Relaxed structures: Fm-3m Pb(111) on Pnnm InS(101)

6 cells of Pb(111) on 1 of InS(101), with [1-21] along [10-1]; the film is strained by +1.6% and −1.6% in the plane and +0.2% along its normal. The learned potential PET-MAD placed the film on the substrate, for up to three pairs of terminations. DFT then relaxed up to 6 Å on each side of the interface, with the rest of the substrate held and the rest of the film rigid, and the same atoms of each slab alone.

The interface (In32Pb30S32), relaxed in r2SCAN+rVV10:
94
Lattice="5.9813 0 0 0 10.6999 0 0 0 50.4" pbc="T T F"
S 0.596 3.794 7.516
S 3.587 1.556 7.559
S 0.738 7.026 7.628
S 3.728 9.033 7.631
In 3.274 6.56 7.766
In 0.283 9.495 7.759
In 1.133 1.46 7.928
In 4.133 3.897 7.924
In 0.435 6.563 10.157
In 3.429 9.486 10.164
S 0.762 1.569 10.524
S 3.756 3.79 10.524
S 3.869 7.008 10.532
S 0.878 9.044 10.53
In 4.206 1.359 10.815
In 1.222 3.999 10.826
In 3.679 6.625 13.09
In 0.689 9.425 13.09
S 4.036 1.636 13.404
S 1.046 3.714 13.404
S 1.173 6.986 13.516
S 4.163 9.064 13.516
In 1.529 1.275 13.83
In 4.52 4.075 13.83
In 1.065 6.625 16.057
In 4.056 9.425 16.057
S 1.422 1.636 16.371
S 4.413 3.714 16.371
S 4.54 6.986 16.483
S 1.549 9.064 16.483
In 4.896 1.275 16.797
In 1.906 4.075 16.797
In 4.432 6.625 19.023
In 1.442 9.425 19.023
S 4.789 1.636 19.338
S 1.798 3.714 19.338
S 1.925 6.986 19.45
S 4.916 9.064 19.45
In 2.282 1.275 19.764
In 5.273 4.075 19.764
In 1.818 6.625 21.99
In 4.809 9.425 21.99
S 2.175 1.636 22.305
S 5.165 3.714 22.305
S 5.292 6.986 22.417
S 2.301 9.064 22.417
In 5.649 1.275 22.731
In 2.658 4.075 22.731
In 5.174 6.615 24.952
In 2.182 9.43 24.952
S 5.513 1.623 25.28
S 2.523 3.72 25.282
S 2.651 6.983 25.33
S 5.643 9.061 25.336
In 3.004 1.285 25.717
In 0.011 4.057 25.711
In 2.499 6.666 27.856
In 5.496 9.376 27.865
S 2.871 1.664 28.277
S 5.859 3.673 28.268
S 0.034 6.983 28.43
S 3.03 9.05 28.44
In 3.362 4.121 28.731
In 0.372 1.22 28.766
Pb 0.114 7.068 31.223
Pb 3.112 8.859 31.229
Pb 3.179 1.696 31.491
Pb 0.182 3.507 31.488
Pb 3.122 5.331 31.613
Pb 0.133 10.581 31.619
Pb 5.18 1.709 34.243
Pb 2.186 3.486 34.241
Pb 5.24 5.3 34.292
Pb 2.202 7.13 34.342
Pb 5.196 8.762 34.344
Pb 2.252 10.597 34.294
Pb 1.231 1.707 37.096
Pb 4.222 3.49 37.096
Pb 1.231 5.274 37.096
Pb 4.222 7.057 37.096
Pb 1.231 8.841 37.096
Pb 4.222 10.624 37.096
Pb 3.255 1.706 40.024
Pb 0.264 3.489 40.024
Pb 3.255 5.272 40.024
Pb 0.264 7.056 40.024
Pb 3.255 8.839 40.024
Pb 0.264 10.622 40.024
Pb 5.283 1.713 42.782
Pb 2.292 3.496 42.782
Pb 5.283 5.279 42.782
Pb 2.292 7.063 42.782
Pb 5.283 8.846 42.782
Pb 2.292 10.629 42.782

The strained slab of Fm-3m Pb(111) alone (Pb30), relaxed in r2SCAN+rVV10:
30
Lattice="5.9813 0 0 0 10.6999 0 0 0 25.6" pbc="T T F"
Pb 3.124 1.707 7.245
Pb 0.134 3.492 7.245
Pb 3.124 5.275 7.245
Pb 0.133 7.058 7.244
Pb 3.124 8.841 7.244
Pb 0.133 10.624 7.245
Pb 5.173 1.707 9.926
Pb 2.183 3.491 9.926
Pb 5.174 5.274 9.926
Pb 2.183 7.057 9.926
Pb 5.174 8.84 9.926
Pb 2.183 10.624 9.926
Pb 1.28 1.706 12.79
Pb 4.27 3.489 12.79
Pb 1.28 5.273 12.79
Pb 4.27 7.056 12.79
Pb 1.28 8.839 12.79
Pb 4.27 10.623 12.79
Pb 3.304 1.704 15.717
Pb 0.313 3.488 15.717
Pb 3.304 5.271 15.717
Pb 0.313 7.054 15.717
Pb 3.304 8.838 15.717
Pb 0.313 10.621 15.717
Pb 5.331 1.712 18.475
Pb 2.341 3.495 18.475
Pb 5.331 5.278 18.475
Pb 2.341 7.062 18.475
Pb 5.331 8.845 18.475
Pb 2.341 10.628 18.475
